Relaxed point defects in SnBi2Te4 (R-3m)

Each is one defect in a periodic cell, named by the atoms that it adds and removes. Nearby atoms may have rearranged, and its site needn't be the most stable one. Unless it was free, the lattice is the bulk crystal's, which may come from another functional.

One interstitial Bi atom (Bi15Sn7Te28, charge +5), relaxed in r2SCAN+rVV10:
50
Lattice="-11.0407 -3.8246 0 -8.8326 7.6492 0 -2.2081 -1.2749 -14.1273" pbc="T T T"
Sn -15.509 -1.26 -14.057
Sn -11.093 -1.253 -14.073
Sn -17.603 2.462 -14.104
Sn -8.856 2.595 -14.083
Bi -13.189 5.345 -13.426
Te -10.93 -3.901 -12.365
Te -13.252 -0.013 -12.287
Te -8.892 0.025 -12.341
Te -17.667 -0.028 -12.224
Te -15.64 3.713 -12.239
Te -10.899 3.705 -12.112
Te -4.421 0.317 -11.99
Bi -15.5 1.297 -10.209
Bi -8.83 5.11 -10.193
Bi -13.17 -2.54 -10.071
Bi -8.776 -2.512 -10.087
Bi -6.66 1.328 -10.076
Bi -11.094 1.333 -10.035
Bi -13.244 5.15 -9.872
Te -15.403 -1.276 -8.487
Te -17.632 2.581 -8.49
Te -10.967 -1.226 -8.395
Te -6.654 -1.239 -8.374
Te -13.302 2.559 -8.416
Te -8.874 2.648 -8.425
Te -10.967 6.41 -8.401
Te -11.089 -3.85 -5.652
Te -13.22 -0.008 -5.695
Te -6.546 3.684 -5.722
Te -15.566 3.774 -5.708
Te -11.103 3.778 -5.662
Te -4.441 -0.055 -5.636
Te -8.831 -0.033 -5.646
Bi -15.432 1.244 -4.14
Bi -8.875 -2.599 -4.046
Bi -11.013 1.281 -4.045
Bi -6.599 1.252 -4.005
Bi -8.817 5.048 -4.036
Bi -13.301 5.081 -3.957
Bi -13.282 -2.581 -3.943
Te -11.012 6.259 -2.297
Te -17.681 2.534 -1.884
Te -11.151 -1.226 -1.81
Te -13.245 2.474 -1.803
Te -8.752 2.534 -1.803
Te -4.424 2.574 -1.843
Te -6.663 -1.389 -1.738
Sn -10.604 -3.555 -0.224
Sn -4.834 0.235 -0.198
Sn -11.028 3.467 -0.16

Bi in place of one Te atom (Bi15Sn7Te27, charge -1), loosely relaxed in r2SCAN+rVV10:
49
Lattice="-11.0407 -3.8246 0 -8.8326 7.6492 0 -2.2081 -1.2749 -14.1273" pbc="T T T"
Sn -15.487 -1.266 -14.1
Sn -11.062 -1.297 -14.125
Sn -13.251 2.521 -14.097
Sn -17.654 2.559 -14.096
Te -13.238 0.037 -12.352
Te -15.464 3.821 -12.352
Te -11.052 -3.832 -12.312
Te -17.647 -0.025 -12.347
Te -8.825 0.003 -12.327
Te -4.397 0 -12.32
Te -11.05 3.842 -12.324
Bi -8.787 -2.564 -10.309
Bi -15.427 1.268 -10.312
Bi -11.021 1.258 -10.301
Bi -6.593 1.289 -10.305
Bi -13.216 -2.673 -10.111
Bi -13.137 5.145 -10.135
Bi -8.897 5.152 -10.123
Te -10.973 -1.255 -8.602
Te -15.433 -1.244 -8.6
Te -6.599 -1.246 -8.614
Te -13.217 2.543 -8.603
Te -8.795 2.547 -8.604
Te -17.602 2.569 -8.605
Bi -11.014 6.37 -8.27
Te -11.062 -3.832 -5.558
Te -13.297 -0.023 -5.57
Te -8.866 -0.018 -5.569
Te -4.463 -0.014 -5.565
Te -15.503 3.811 -5.561
Te -11.082 3.802 -5.561
Te -6.679 3.801 -5.565
Bi -13.282 -2.559 -3.872
Bi -8.851 -2.522 -3.853
Bi -15.484 1.277 -3.872
Bi -11.082 1.261 -3.879
Bi -6.67 1.286 -3.865
Bi -13.288 5.089 -3.874
Bi -8.859 5.103 -3.872
Te -11.037 -1.277 -1.876
Te -6.641 -1.279 -1.856
Te -17.684 2.542 -1.863
Te -13.265 2.547 -1.875
Te -8.848 2.539 -1.871
Te -4.428 2.545 -1.859
Te -11.05 6.389 -1.87
Sn -4.385 -0.004 -0.003
Sn -0.004 -0.003 -0.015
Sn -6.639 3.851 -0.01
